Relaxed point defects in AlAsTe (Pnma)

Each is one defect in a periodic cell, named by the atoms that it adds and removes. Nearby atoms may have rearranged, and its site needn't be the most stable one. Unless it was free, the lattice is the bulk crystal's, which may come from another functional.

One interstitial Al atom (Al17As16Te16, charge -4, atomic moments summing to 0.4 μB), loosely relaxed in r2SCAN+rVV10:
49
Lattice="7.2215 -7.8823 0 7.2215 7.8823 0 0 0 11.8292" pbc="T T T"
Al 12.45 2.025 0.036
Al 9.152 1.594 0.168
As 10.439 -3.114 0.372
Al 7.977 -2.984 0.465
Al 8.115 5.342 0.571
As 3.352 -2.756 0.764
As 3.589 1.109 0.809
Al 1.13 1.039 0.866
As 11.095 0.144 0.957
Al 12.52 -2.007 1.591
Te 7.243 2.974 1.565
Te 7.14 -0.899 1.758
Te 6.883 -4.891 1.944
Te 7.642 7.091 2.564
Al 5.208 4.999 3.98
Te 3.695 -0.962 4.075
Te 10.706 2.933 4.123
Te 3.497 2.94 4.166
Te 10.562 -0.994 4.388
As 7.244 -6.825 5.135
As 7.364 0.911 5.126
Al 4.898 -2.981 5.244
As 7.325 -2.993 5.192
As 7.394 4.924 5.186
Al 4.969 1.02 5.275
Al 12.04 0.966 5.325
Al 2.489 -0.974 6.47
Al 9.593 2.961 6.593
Al 9.773 -4.834 6.694
As 7.292 6.935 6.741
As 7.263 -1.008 6.811
As 7.339 -4.891 6.891
Al 9.717 -1.086 6.891
As 7.195 3.011 6.877
Te 3.79 -2.943 7.658
Te 3.847 0.951 7.709
Te 11.014 1.057 7.823
Te 11.078 -3 7.932
Te 7.488 4.786 9.587
Te 6.981 -3.092 9.927
Te 7.474 0.895 9.929
Te 7.103 -7.017 10.331
As 10.728 -1.191 10.646
As 3.661 2.802 10.772
Al 6.147 2.947 10.936
As 10.628 3.321 10.914
As 3.615 -0.813 11.016
Al 5.972 6.413 10.966
Al 6.059 -0.997 11.184

One interstitial As atom (Al16As17Te16, charge +1), relaxed in r2SCAN+rVV10:
49
Lattice="7.2215 -7.8823 0 7.2215 7.8823 0 0 0 11.8292" pbc="T T T"
As 11.733 -2.952 0.739
Al 1.112 1.045 0.693
Al 8.335 0.954 0.718
Al 8.427 4.945 0.733
As 3.616 -2.942 0.903
As 3.545 1.033 0.865
As 10.767 0.959 0.876
Te 6.839 -4.934 1.863
Te 6.844 -0.951 1.873
Te 7.078 2.955 1.886
Te 7.082 6.94 1.887
As 8.582 -2.951 1.984
Te 3.362 -0.998 4.14
Te 3.365 2.919 4.149
Te 10.592 -0.986 4.156
Te 10.57 2.929 4.152
As 7.152 -6.917 5.118
As 7.14 0.988 5.125
As 7.138 4.911 5.137
As 7.129 -2.965 5.181
Al 4.702 -2.974 5.281
Al 4.721 0.96 5.303
Al 11.953 0.98 5.302
Al 4.712 4.907 5.274
Al 9.568 -4.947 6.642
Al 2.343 -0.995 6.634
Al 9.566 -0.982 6.648
Al 9.564 2.946 6.648
As 7.141 -4.974 6.797
As 7.135 -0.969 6.806
As 7.138 2.942 6.799
As 7.139 6.883 6.79
Te 3.706 -2.962 7.771
Te 10.926 -2.961 7.776
Te 3.692 0.97 7.794
Te 10.925 0.986 7.795
Te 7.217 -2.963 9.835
Te 7.56 4.93 9.978
Te 7.304 -6.947 10.061
Te 7.344 1.015 10.065
As 10.851 -0.917 10.984
As 3.656 2.926 10.981
Al 5.986 -4.923 11.133
As 3.569 -0.972 11.05
Al 6.005 -0.99 11.14
As 10.768 2.979 11.061
Al 13.295 -1.201 11.226
Al 6.104 3.145 11.201
Al 9.316 -2.939 11.48

One interstitial As atom (Al16As17Te16, charge +3), loosely relaxed in r2SCAN+rVV10:
49
Lattice="7.2215 -7.8823 0 7.2215 7.8823 0 0 0 11.8292" pbc="T T T"
Al 8.404 -2.953 0.288
Al 1.221 0.945 0.705
Al 8.441 1.056 0.735
Al 8.369 4.947 0.708
As 10.786 -2.947 0.811
As 3.645 0.992 0.85
As 3.586 -2.932 0.873
As 10.866 1.014 0.863
Te 7.04 -4.879 1.748
Te 7.046 -1.017 1.748
Te 6.993 2.971 1.842
Te 6.995 6.923 1.839
As 8.632 -2.956 3.152
Te 10.576 2.891 4.048
Te 3.354 -0.958 4.054
Te 10.65 -1.008 4.129
Te 3.41 2.942 4.137
As 7.22 -6.953 5.027
As 7.193 1.011 5.031
Al 4.593 -2.972 5.142
As 7.215 4.904 5.084
As 7.065 -2.972 5.252
Al 4.784 0.865 5.31
Al 12.03 1.078 5.293
Al 4.803 4.903 5.29
Al 2.388 -0.994 6.596
Al 9.617 2.929 6.594
As 7.248 -5.03 6.726
Al 9.695 -4.951 6.669
Al 9.7 -0.984 6.66
As 7.25 -0.926 6.726
As 7.192 2.923 6.749
As 7.186 6.876 6.742
Te 3.781 -2.968 7.682
Te 11.018 -2.963 7.79
Te 3.778 0.941 7.784
Te 11.028 1.002 7.766
Te 7.307 -2.959 9.744
Te 7.396 -6.9 10.045
Te 7.389 4.936 10.021
Te 7.438 1.005 10.054
Al 5.967 -4.89 10.961
As 3.598 -0.987 11.024
Al 6.016 -1 10.961
As 10.797 -0.928 11.003
As 3.587 2.933 10.989
As 10.767 3.002 11.038
Al 13.231 -1 11.165
Al 6.028 2.975 11.16

One interstitial As atom (Al16As17Te16, charge -1), loosely relaxed in r2SCAN+rVV10:
49
Lattice="7.2215 -7.8823 0 7.2215 7.8823 0 0 0 11.8292" pbc="T T T"
As 3.381 -2.966 0.622
As 10.98 -3.039 0.645
Al 1.088 1.027 0.568
As 3.497 0.995 0.606
Al 8.196 4.854 0.576
As 10.963 1.079 0.673
Al 8.558 -2.833 0.821
Al 8.532 0.888 0.824
Te 6.996 6.909 1.713
Te 7.073 -4.87 1.779
Te 6.958 2.861 1.786
Te 5.83 -1.252 1.88
As 8.325 -0.97 2.363
Te 11.038 -0.958 4.124
Te 10.797 2.946 4.119
Te 3.569 2.993 4.121
Te 3.34 -0.955 4.273
As 7.318 -2.937 5.057
As 7.311 0.998 5.055
As 7.411 -6.862 5.198
Al 4.875 -2.902 5.221
As 7.404 4.918 5.186
Al 4.871 0.976 5.25
Al 12.225 1.054 5.331
Al 4.994 4.898 5.311
Al 9.83 -0.964 6.524
Al 9.772 -4.891 6.615
Al 9.775 2.961 6.615
As 7.404 -0.971 6.705
As 7.355 -4.85 6.81
Al 2.492 -0.97 6.788
As 7.352 2.9 6.801
As 7.283 6.902 6.854
Te 3.933 -2.964 7.761
Te 11.116 -2.922 7.751
Te 3.912 1.03 7.778
Te 11.112 0.994 7.766
Te 7.308 -6.852 9.913
Te 7.275 4.86 9.903
Te 7.488 -2.88 10.126
Te 7.424 0.852 10.171
As 3.411 -0.994 10.782
As 3.596 2.946 10.775
As 10.854 2.988 10.812
As 10.814 -0.966 10.912
Al 13.219 -0.984 11.043
Al 6.044 -4.849 11.123
Al 5.844 -1.057 11.119
Al 5.99 2.861 11.096

One interstitial As atom (Al16As17Te16, charge -3), loosely relaxed in r2SCAN+rVV10:
49
Lattice="7.2215 -7.8823 0 7.2215 7.8823 0 0 0 11.8292" pbc="T T T"
Al 9.052 0.165 0.077
Al 8.222 -3.049 0.711
As 3.224 -2.811 0.826
Al 7.949 4.976 0.822
Al 8.075 -6.942 0.868
As 10.621 -3.2 0.854
As 10.824 1.512 1.024
As 3.303 0.875 1.052
Te 7.207 -0.873 1.771
Te 6.781 -4.869 1.92
Te 7.013 2.869 2.036
Te 6.702 6.971 2.114
Te 3.559 -1.024 4.108
Te 10.742 -0.94 4.134
Te 3.541 2.933 4.052
Te 10.715 2.972 4.233
As 7.329 -6.802 5.008
As 7.336 0.935 4.99
As 7.425 -2.928 5.053
As 7.353 4.9 5.06
Al 5 -2.976 5.167
Al 4.928 0.974 5.186
Al 4.919 4.912 5.156
Al 12.165 1.014 5.288
Al 9.774 -4.916 6.529
Al 2.623 -1.035 6.639
Al 9.766 -0.982 6.617
As 7.367 -4.898 6.701
As 7.345 -0.982 6.715
As 7.361 2.924 6.712
Al 9.793 3.035 6.761
As 7.436 6.769 6.839
Te 11.176 -2.972 7.657
Te 4.193 -2.923 7.686
Te 3.912 1.014 7.701
Te 11.105 0.976 7.809
Te 8.344 4.949 9.011
Te 7.316 1.065 10.016
Te 7.229 -2.96 10.057
Te 6.989 -6.981 10.242
As 6.458 5.143 10.707
As 10.444 -1.579 10.814
As 10.6 3.185 11.024
As 3.503 -0.875 11.101
Al 5.785 -4.841 11.242
Al 5.974 -0.897 11.219
As 3.506 2.676 11.187
Al 5.954 2.873 11.469
Al 12.293 -0.287 11.776

One interstitial As atom (Al16As17Te16, charge +2, atomic moments summing to 0.5 μB), relaxed in r2SCAN+rVV10:
49
Lattice="7.2215 -7.8823 0 7.2215 7.8823 0 0 0 11.8292" pbc="T T T"
Al 8.293 -3.036 0.432
Al 1.127 0.948 0.568
Al 8.388 0.995 0.742
Al 8.348 4.91 0.666
As 3.558 -2.991 0.803
As 10.706 -2.969 0.775
As 3.545 0.988 0.799
As 10.814 0.982 0.799
Te 6.875 -4.979 1.592
Te 6.993 -1.048 1.804
Te 6.975 2.95 1.832
Te 6.987 6.899 1.766
As 8.561 -2.97 3.395
Te 3.393 -0.925 4.059
Te 10.778 -0.896 4.141
Te 10.663 2.917 4.059
Te 3.421 3.009 4.171
As 7.231 1.032 5.043
As 7.321 -6.866 5.101
As 7.265 4.929 5.063
Al 4.62 -2.939 5.172
Al 4.813 0.914 5.309
Al 12.126 1.077 5.31
Al 4.855 4.977 5.281
As 7.082 -2.948 5.377
Al 2.429 -0.956 6.603
Al 9.762 -0.921 6.637
Al 9.671 2.954 6.583
Al 9.76 -4.895 6.725
As 7.246 2.96 6.736
As 7.233 6.889 6.741
As 7.311 -0.848 6.795
As 7.322 -5.005 6.855
Te 3.8 -2.936 7.705
Te 11.089 -2.898 7.789
Te 3.838 0.971 7.791
Te 11.068 1.053 7.781
Te 7.29 -2.991 9.812
Te 7.342 -6.974 9.894
Te 7.364 4.876 9.99
Te 7.385 0.947 10.07
Al 5.91 -4.994 10.904
As 3.564 2.938 10.947
Al 5.979 -1.053 11.028
As 3.565 -1.006 10.99
As 10.763 -0.978 10.963
As 10.696 2.946 10.953
Al 13.2 -1.042 11.098
Al 5.993 2.936 11.156

One interstitial As atom (Al16As17Te16, charge -2, atomic moments summing to 0.6 μB), loosely relaxed in r2SCAN+rVV10:
49
Lattice="7.2215 -7.8823 0 7.2215 7.8823 0 0 0 11.8292" pbc="T T T"
Al 8.988 0.19 0.1
Al 8.243 -3.045 0.727
As 3.198 -2.809 0.831
Al 7.922 4.956 0.826
Al 8.077 -6.946 0.854
As 10.643 -3.196 0.895
As 3.3 0.87 1.012
As 10.806 1.507 1.026
Te 7.175 -0.88 1.774
Te 6.802 -4.873 1.927
Te 7.032 2.845 2.044
Te 6.717 6.96 2.116
Te 3.574 -1.007 4.093
Te 10.73 -0.948 4.126
Te 3.561 2.932 4.05
Te 10.74 2.97 4.191
As 7.334 -6.812 5.014
As 7.353 0.937 5.033
As 7.358 4.941 5.041
As 7.422 -2.936 5.064
Al 4.995 -2.968 5.161
Al 4.935 0.979 5.206
Al 4.92 4.924 5.158
Al 12.156 1.001 5.274
Al 9.779 -4.921 6.529
Al 2.627 -1.014 6.609
Al 9.765 -0.993 6.615
As 7.37 -4.908 6.715
As 7.345 -0.993 6.736
As 7.383 2.985 6.72
Al 9.822 3.009 6.702
As 7.431 6.838 6.788
Te 11.171 -2.976 7.661
Te 4.151 -2.931 7.68
Te 3.913 1.012 7.713
Te 11.111 0.969 7.793
Te 8.284 4.895 9.037
Te 7.292 1.05 10.009
Te 7.265 -2.972 10.058
Te 6.976 -6.986 10.238
As 6.402 5.147 10.688
As 10.478 -1.552 10.867
As 10.62 3.192 11.042
As 3.48 -0.91 11.077
Al 5.812 -4.832 11.247
Al 5.96 -0.933 11.196
As 3.519 2.71 11.184
Al 5.967 2.86 11.487
Al 12.325 -0.266 11.808

One interstitial Te atom (Al16As16Te17, charge +2), relaxed in r2SCAN+rVV10:
49
Lattice="7.2215 -7.8823 0 7.2215 7.8823 0 0 0 11.8292" pbc="T T T"
Al 8.304 -2.974 0.74
Al 8.363 1.004 0.748
Al 8.269 4.986 0.734
As 10.776 0.999 0.89
As 3.46 -2.953 0.988
As 10.714 -2.892 1.026
Al 1.355 1.012 1.036
As 3.812 1 1.246
Te 6.937 -4.962 1.793
Te 6.916 6.992 1.761
Te 7.033 -0.973 1.902
Te 7.017 2.978 1.891
Te 3.354 -1.034 4.025
Te 10.587 -1.011 4.03
Te 10.579 2.946 4.033
Te 3.343 2.965 4.044
As 7.13 -3.009 4.996
Al 4.769 0.966 5.036
As 7.198 0.978 4.984
As 7.144 4.947 4.996
As 7.091 -6.912 5.073
Al 4.713 -2.99 5.195
Al 11.878 0.973 5.22
Al 4.722 4.924 5.195
Al 9.485 -1.08 6.485
Al 2.407 -0.983 6.543
Al 9.492 3.009 6.499
Al 9.634 -4.966 6.565
As 7.081 -1.018 6.632
As 7.084 2.962 6.641
As 7.187 -4.937 6.686
As 7.194 6.867 6.685
Te 3.907 0.957 7.551
Te 10.677 0.961 7.638
Te 3.701 -2.983 7.7
Te 10.931 -2.95 7.703
Te 13.487 1.021 9.471
Te 7.372 -3.022 10.036
Te 7.43 0.991 10.015
Te 7.374 5.009 10.012
Te 1.715 1.022 10.252
As 10.654 -1.024 11.117
Al 13.078 -1.006 11.13
As 10.654 3.038 11.116
Al 5.845 -4.875 11.171
Al 6.172 -0.981 11.199
Al 6.166 2.974 11.176
As 3.74 -0.959 11.336
As 3.734 2.976 11.374

One interstitial Te atom (Al16As16Te17, charge +4), relaxed in r2SCAN+rVV10:
49
Lattice="7.2215 -7.8823 0 7.2215 7.8823 0 0 0 11.8292" pbc="T T T"
Al 8.37 -2.938 0.155
As 10.744 -2.931 0.75
Al 1.2 0.949 0.666
Al 8.417 1.08 0.695
Al 8.349 4.964 0.68
As 3.569 -2.918 0.831
As 3.622 1.004 0.828
As 10.84 1.033 0.829
Te 6.974 -4.872 1.642
Te 6.969 -0.996 1.611
Te 6.976 2.987 1.817
Te 6.974 6.938 1.811
Te 8.644 -2.948 3.186
Te 3.358 -0.966 4.091
Te 10.592 2.872 4.089
Te 10.745 -0.992 4.189
Te 3.495 2.887 4.203
As 7.229 0.998 5.048
As 7.26 -6.975 5.051
As 7.261 4.886 5.118
Al 4.551 -2.982 5.208
Al 4.861 4.88 5.35
As 7.02 -2.985 5.424
Al 4.835 0.783 5.386
Al 12.09 1.137 5.378
Al 2.392 -1 6.643
Al 9.627 2.906 6.641
Al 9.74 -4.975 6.723
Al 9.757 -0.986 6.713
As 7.287 -5.095 6.797
As 7.302 -0.888 6.791
As 7.205 2.897 6.778
As 7.193 6.858 6.772
Te 3.755 -2.978 7.748
Te 11.05 -2.978 7.835
Te 3.804 0.915 7.841
Te 11.063 1.004 7.826
Te 7.282 -2.955 9.623
Te 7.374 -6.902 10.007
Te 7.435 1.046 9.996
Te 7.363 4.95 9.996
Al 5.918 -4.878 10.833
Al 5.995 -0.972 10.812
As 3.582 -0.972 11.002
As 10.762 -0.898 10.962
As 3.558 2.928 10.955
As 10.72 3.02 11.004
Al 13.2 -0.997 11.139
Al 6.005 2.99 11.135

One interstitial Te atom (Al16As16Te17, charge -2), loosely relaxed in r2SCAN+rVV10:
49
Lattice="7.2215 -7.8823 0 7.2215 7.8823 0 0 0 11.8292" pbc="T T T"
Al 1.038 0.963 0.644
Al 8.281 1.004 0.638
Al 8.337 4.923 0.563
As 3.537 -2.952 0.664
Al 8.214 -2.972 0.717
As 3.47 0.939 0.789
As 10.707 1.019 0.805
As 10.654 -3.004 0.922
Te 6.812 -4.975 1.71
Te 6.849 -0.938 1.723
Te 7.044 3.003 1.829
Te 7.043 6.844 1.842
Te 10.989 -0.856 3.799
Te 3.983 2.688 3.976
Te 10.794 3.04 4.072
Te 3.724 -1.027 4.189
Te 8.208 -3.058 4.467
As 7.35 -6.912 4.907
As 7.626 1.262 4.863
As 7.369 5.059 4.851
Al 4.943 4.939 4.998
Al 12.167 1.05 5.169
Al 5.343 0.711 5.426
Al 4.685 -3.025 5.575
Al 9.43 -1.089 6.01
Al 9.706 -4.829 6.129
Al 9.63 2.912 6.52
As 7.24 3.136 6.464
As 7.299 6.935 6.503
As 6.833 -3.245 6.578
Al 2.511 -0.843 6.605
As 7.301 -0.29 6.825
As 7.557 -5.589 6.984
Te 10.965 -2.858 7.406
Te 10.97 0.91 7.526
Te 3.884 1.121 7.662
Te 3.431 -2.935 7.946
Te 7.246 -7.018 10.016
Te 7.334 -2.975 10.004
Te 7.333 1.049 9.974
Te 7.163 4.92 9.981
As 3.512 -0.94 10.859
As 10.702 2.92 10.868
Al 5.91 -4.975 11.028
Al 5.949 -0.946 11.027
As 3.504 2.964 11.028
As 10.692 -1.029 11.063
Al 5.934 2.928 11.214
Al 13.109 -1.021 11.252

One interstitial Te atom (Al16As16Te17, charge +1, atomic moments summing to 0.6 μB), relaxed in r2SCAN+rVV10:
49
Lattice="7.2215 -7.8823 0 7.2215 7.8823 0 0 0 11.8292" pbc="T T T"
Al 8.32 -2.996 0.761
Al 8.403 0.968 0.8
Al 8.39 4.993 0.756
As 10.816 0.956 0.92
Al 1.378 1.087 0.895
As 3.565 -2.94 1.039
As 10.74 -2.942 1.065
As 3.811 0.964 1.205
Te 7.007 7.025 1.71
Te 6.93 -4.974 1.817
Te 7.057 -1.002 1.943
Te 7.104 2.998 1.919
Te 3.329 -1.038 4.014
Te 10.56 -1.011 4.014
Te 10.551 2.929 4.02
Te 3.318 2.954 4.037
As 7.107 -3.029 4.984
Al 4.749 0.957 5.017
As 7.176 0.971 4.961
As 7.11 4.958 4.984
As 7.055 -6.919 5.081
Al 4.688 -3.003 5.171
Al 11.841 0.965 5.233
Al 4.687 4.923 5.179
Al 9.447 -1.082 6.456
Al 2.387 -0.997 6.534
Al 9.458 2.999 6.469
Al 9.614 -4.984 6.563
As 7.044 -1.028 6.607
As 7.051 2.96 6.616
As 7.167 -4.94 6.7
As 7.173 6.86 6.698
Te 3.892 0.938 7.539
Te 10.622 0.953 7.632
Te 3.685 -3.009 7.672
Te 10.892 -2.95 7.685
Te 13.458 0.988 9.472
Te 7.466 4.99 10.035
Te 7.33 -2.993 10.086
Te 7.448 0.942 10.09
Te 1.666 1.522 10.139
Al 13.128 -1.035 11.118
Al 5.846 -4.912 11.176
As 10.697 -1.071 11.151
Al 6.266 2.978 11.219
As 10.66 3.025 11.185
Al 6.075 -0.981 11.281
As 3.657 -0.946 11.271
As 3.847 2.946 11.399

One interstitial Te atom (Al16As16Te17, charge +3, atomic moments summing to 0.6 μB), relaxed in r2SCAN+rVV10:
49
Lattice="7.2215 -7.8823 0 7.2215 7.8823 0 0 0 11.8292" pbc="T T T"
Al 8.22 -2.84 0.283
Al 8.303 1.077 0.597
As 10.627 -2.912 0.726
Al 1.136 1.01 0.702
Al 8.305 4.993 0.658
As 3.515 -2.884 0.782
As 3.561 1.019 0.768
As 10.723 1.021 0.802
Te 6.78 -0.901 1.497
Te 6.906 -4.833 1.712
Te 6.932 3.016 1.763
Te 6.936 6.96 1.818
Te 8.574 -2.891 3.34
Te 3.46 -0.995 4.09
Te 10.649 2.843 4.081
Te 10.816 -1.073 4.215
Te 3.657 2.815 4.192
As 7.31 -6.983 5.062
As 7.353 0.919 5.101
As 7.353 4.878 5.106
Al 4.606 -3.015 5.221
Al 4.944 0.807 5.362
Al 12.126 1.086 5.364
Al 4.957 4.808 5.358
As 7.066 -3.016 5.522
Al 2.476 -1.009 6.622
Al 9.684 2.876 6.628
Al 9.833 -5.024 6.672
Al 9.842 -1.041 6.752
As 7.272 2.885 6.773
As 7.278 6.846 6.767
As 7.382 -5.148 6.851
As 7.397 -0.912 6.882
Te 3.791 -3.009 7.751
Te 11.134 -3.042 7.838
Te 3.885 0.879 7.827
Te 11.125 0.985 7.826
Te 7.221 -2.928 9.696
Te 7.35 1.086 9.896
Te 7.33 -6.857 10.04
Te 7.324 4.993 9.979
Al 5.867 -0.9 10.781
Al 5.869 -4.85 10.904
As 3.435 -0.945 10.923
As 10.728 -0.905 10.934
As 3.501 2.968 10.925
As 10.67 3.017 10.987
Al 13.159 -0.963 11.146
Al 5.947 3.026 11.085

One interstitial Te atom (Al16As16Te17, charge -1, atomic moments summing to 0.5 μB), loosely relaxed in r2SCAN+rVV10:
49
Lattice="7.2215 -7.8823 0 7.2215 7.8823 0 0 0 11.8292" pbc="T T T"
Al 8.303 0.996 0.649
Al 8.362 4.925 0.595
As 3.563 -2.953 0.682
Al 8.23 -2.959 0.659
Al 1.076 0.972 0.652
As 3.505 0.945 0.777
As 10.732 1.009 0.785
As 10.663 -2.967 0.861
Te 6.856 -4.96 1.708
Te 6.842 -0.947 1.68
Te 7.06 2.989 1.844
Te 7.063 6.86 1.85
Te 11.077 -0.85 3.862
Te 3.836 2.806 3.857
Te 3.535 -1.022 4.098
Te 10.708 2.944 4.081
Te 8.259 -2.915 4.452
As 7.398 4.937 4.907
As 7.406 -6.884 4.974
As 7.419 0.997 4.978
Al 4.984 4.919 5.022
Al 5.02 0.892 5.211
Al 12.229 1.072 5.222
Al 4.528 -3.007 5.465
Al 9.668 -4.745 6.127
Al 9.649 -1.13 6.129
As 6.708 -3.056 6.441
As 7.23 2.985 6.545
As 7.241 6.886 6.542
Al 2.434 -0.879 6.577
Al 9.643 2.86 6.585
As 7.508 -5.443 7.008
As 7.486 -0.444 7.005
Te 11.096 -2.934 7.462
Te 11.078 0.924 7.604
Te 3.847 1.083 7.585
Te 3.422 -2.946 7.914
Te 7.301 -7.006 10.014
Te 7.332 -2.97 9.951
Te 7.335 1.075 9.997
Te 7.21 4.92 10.005
As 3.512 -0.95 10.868
As 10.73 2.926 10.882
Al 5.941 -4.974 11.022
As 10.732 -1.005 11.006
Al 5.95 -0.949 10.992
As 3.52 2.966 11.003
Al 13.147 -1.009 11.241
Al 5.94 2.953 11.229

Al in place of one As atom (Al17As15Te16, charge +2), relaxed in r2SCAN+rVV10:
48
Lattice="7.2215 -7.8823 0 7.2215 7.8823 0 0 0 11.8292" pbc="T T T"
Al 1.267 0.998 0.605
Al 8.418 0.991 0.728
Al 8.465 -2.931 0.777
Al 8.464 4.898 0.825
As 3.671 -2.959 0.948
As 10.889 -2.948 0.936
As 3.67 0.983 0.864
As 10.847 0.991 0.898
Te 7.127 -4.979 1.886
Te 7.077 -0.982 1.894
Te 7.056 2.95 1.902
Te 7.125 6.981 1.926
Te 3.375 -0.938 3.969
Te 3.386 2.951 3.961
Te 10.83 -0.814 4.18
Te 10.793 2.807 4.17
Al 7.699 -7.015 4.366
As 7.087 -2.896 4.89
As 7.108 4.855 4.93
As 7.164 0.983 5.017
Al 4.654 -2.938 5.204
Al 4.742 1.005 5.171
Al 4.676 4.918 5.205
Al 12.22 1.009 5.723
As 7.089 -5.134 6.087
As 7.078 7.036 6.201
Al 9.543 -4.977 6.437
Al 2.316 -0.938 6.464
Al 9.611 -0.944 6.577
Al 9.606 2.922 6.576
As 7.174 -0.997 6.665
As 7.175 2.951 6.687
Te 10.835 -3.02 7.678
Te 3.616 -2.89 7.687
Te 3.649 0.993 7.655
Te 10.827 0.995 7.963
Te 7.392 -6.899 9.994
Te 7.445 -2.973 10.106
Te 7.391 0.984 10.061
Te 7.447 4.954 10.153
As 3.647 -1.019 11.071
As 10.851 -0.99 11.087
As 3.639 2.993 11.067
As 10.861 2.981 11.096
Al 6.057 -4.941 11.189
Al 6.068 -0.999 11.222
Al 13.262 -0.946 11.19
Al 6.061 2.965 11.224

Al in place of one As atom (Al17As15Te16, charge -2), loosely relaxed in r2SCAN+rVV10:
48
Lattice="7.2215 -7.8823 0 7.2215 7.8823 0 0 0 11.8292" pbc="T T T"
Al 8.371 -2.947 0.688
Al 1.15 0.993 0.696
Al 8.389 0.998 0.682
Al 8.369 4.927 0.682
As 3.585 -2.964 0.806
As 10.81 -2.953 0.805
As 3.585 0.987 0.812
As 10.825 0.99 0.791
Te 7.018 -4.918 1.83
Te 7.029 2.956 1.847
Te 7.027 6.903 1.836
Te 7.047 -0.964 1.852
Te 3.502 -1.027 4.017
Te 10.649 2.931 4.047
Te 3.495 2.97 4.024
Te 10.654 -0.989 4.053
As 7.211 0.982 5.08
Al 12.256 0.976 5.107
As 7.226 4.926 5.148
Al 7.546 -6.888 5.196
Al 4.797 -2.992 5.203
As 7.22 -2.957 5.151
Al 4.776 0.974 5.195
Al 4.805 4.939 5.199
Al 9.496 -5.026 6.439
Al 2.253 -0.859 6.413
Al 9.686 -0.977 6.545
Al 9.678 2.954 6.543
As 7.255 -0.959 6.73
As 7.247 2.917 6.728
As 7.165 -4.779 6.891
As 7.15 6.74 6.884
Te 10.955 -3.019 7.644
Te 3.715 -2.876 7.641
Te 3.728 0.985 7.658
Te 11.034 0.991 7.661
Te 7.39 -6.905 10.011
Te 7.39 -2.938 10.023
Te 7.362 0.987 10.031
Te 7.391 4.902 10.014
As 10.828 2.971 10.946
As 3.604 -0.98 10.974
As 10.834 -0.979 10.957
As 3.597 2.962 10.968
Al 6.036 -4.915 11.14
Al 6.029 -0.988 11.191
Al 13.262 -0.999 11.153
Al 6.022 2.964 11.18

Al in place of one As atom (Al17As15Te16, charge +1, atomic moments summing to 0.5 μB), relaxed in r2SCAN+rVV10:
48
Lattice="7.2215 -7.8823 0 7.2215 7.8823 0 0 0 11.8292" pbc="T T T"
Al 1.209 0.994 0.631
Al 8.422 -2.948 0.694
Al 8.408 0.992 0.681
Al 8.42 4.92 0.717
As 3.628 0.982 0.844
As 10.833 0.984 0.84
As 3.627 -2.96 0.878
As 10.846 -2.954 0.871
Te 7.07 -4.944 1.833
Te 7.072 -0.982 1.836
Te 7.053 2.957 1.841
Te 7.073 6.936 1.847
Te 3.404 -0.982 4.017
Te 3.412 2.961 4.007
Te 10.861 -0.832 4.203
Te 10.844 2.818 4.205
Al 7.812 -6.949 4.578
As 7.154 -2.893 4.985
As 7.161 4.863 4.998
As 7.167 0.986 5.058
Al 4.722 -2.931 5.245
Al 4.74 0.99 5.202
Al 4.728 4.908 5.237
Al 12.3 1.003 5.712
As 7.062 -5.053 6.321
As 7.066 6.999 6.359
Al 9.526 -4.956 6.463
Al 2.31 -0.952 6.486
Al 9.635 -0.939 6.593
Al 9.631 2.922 6.599
As 7.196 -0.972 6.728
As 7.194 2.938 6.734
Te 10.85 -3.01 7.707
Te 3.637 -2.894 7.718
Te 3.638 0.998 7.677
Te 10.891 0.994 7.949
Te 7.372 -6.903 9.989
Te 7.401 -2.976 10.019
Te 7.385 0.978 10.014
Te 7.397 4.935 10.039
As 3.63 -0.995 11.026
As 10.828 -0.998 11.022
As 3.626 2.968 11.024
As 10.827 2.98 11.03
Al 6.028 -4.934 11.153
Al 6.055 -0.998 11.171
Al 13.247 -0.98 11.158
Al 6.05 2.954 11.172

Al in place of one As atom (Al17As15Te16, charge -1, atomic moments summing to 0.3 μB), relaxed in r2SCAN+rVV10:
48
Lattice="7.2215 -7.8823 0 7.2215 7.8823 0 0 0 11.8292" pbc="T T T"
Al 8.375 -2.945 0.725
Al 1.156 0.992 0.691
Al 8.374 0.994 0.702
Al 8.374 4.929 0.722
As 10.81 -2.96 0.843
As 3.588 -2.949 0.834
As 3.585 0.986 0.82
As 10.806 0.988 0.845
Te 7.036 -4.927 1.867
Te 7.014 -0.97 1.857
Te 7.015 2.96 1.858
Te 7.044 6.914 1.876
Te 3.469 -0.993 4.046
Te 10.557 -1.042 3.98
Te 3.465 2.941 4.048
Te 10.547 2.994 3.987
Al 12.015 0.981 4.945
As 7.228 0.985 5.049
Al 4.799 -3.007 5.145
As 7.233 -2.976 5.062
As 7.237 4.938 5.057
Al 4.804 4.957 5.139
Al 4.805 0.976 5.201
Al 7.285 -6.889 5.269
Al 9.657 -4.917 6.543
Al 2.435 -0.997 6.537
Al 9.653 -0.984 6.509
Al 9.646 2.952 6.518
As 7.228 -0.993 6.68
As 7.222 2.955 6.686
As 7.283 -4.806 6.793
As 7.282 6.774 6.775
Te 3.831 -2.984 7.647
Te 11.06 -2.926 7.643
Te 11.019 0.985 7.584
Te 3.791 0.984 7.687
Te 7.36 -6.901 10.024
Te 7.374 0.992 10.037
Te 7.398 -2.943 10.059
Te 7.393 4.92 10.059
As 3.6 -0.983 10.988
As 10.83 -0.98 11.011
As 3.598 2.968 10.993
As 10.829 2.96 11.003
Al 6.035 -4.916 11.186
Al 6.024 -0.982 11.189
Al 13.256 -0.992 11.2
Al 6.022 2.963 11.191
